Relaxed point defects in WC4Ti2Al2 (P-6m2)

Each is one defect in a periodic cell, named by the atoms that it adds and removes. Nearby atoms may have rearranged, and its site needn't be the most stable one. Unless it was free, the lattice is the bulk crystal's, which may come from another functional.

One interstitial He atom (Al6C12HeTi6W3), relaxed in r2SCAN with the lattice free:
28
Lattice="-4.6247 -2.6701 0 9.2495 0 0 0 0 12.2093" pbc="T T T"
W -1.549 -2.631 0.015
W 1.538 -2.636 0.015
W 4.624 -2.631 0.015
C 1.538 -0.856 1.29
C 4.617 -0.85 1.29
C 7.707 -0.85 1.29
Ti -0.004 -1.742 2.515
Ti 3.079 -1.742 2.515
Ti 6.162 -1.742 2.542
C 1.538 -2.658 3.825
C -1.568 -2.62 3.825
C 4.643 -2.62 3.825
Al 1.538 -0.918 4.792
Al 4.564 -0.82 4.792
Al 7.761 -0.82 4.792
He 6.162 -1.742 6.427
Al 1.538 -0.949 7.452
Al 4.537 -0.804 7.452
Al 7.788 -0.804 7.452
C 1.538 -2.668 8.415
C -1.576 -2.615 8.415
C 4.652 -2.615 8.415
Ti -0.004 -1.742 9.744
Ti 3.079 -1.742 9.744
Ti 6.162 -1.742 9.677
C 1.538 -0.855 10.951
C 4.619 -0.851 10.951
C 7.706 -0.851 10.951
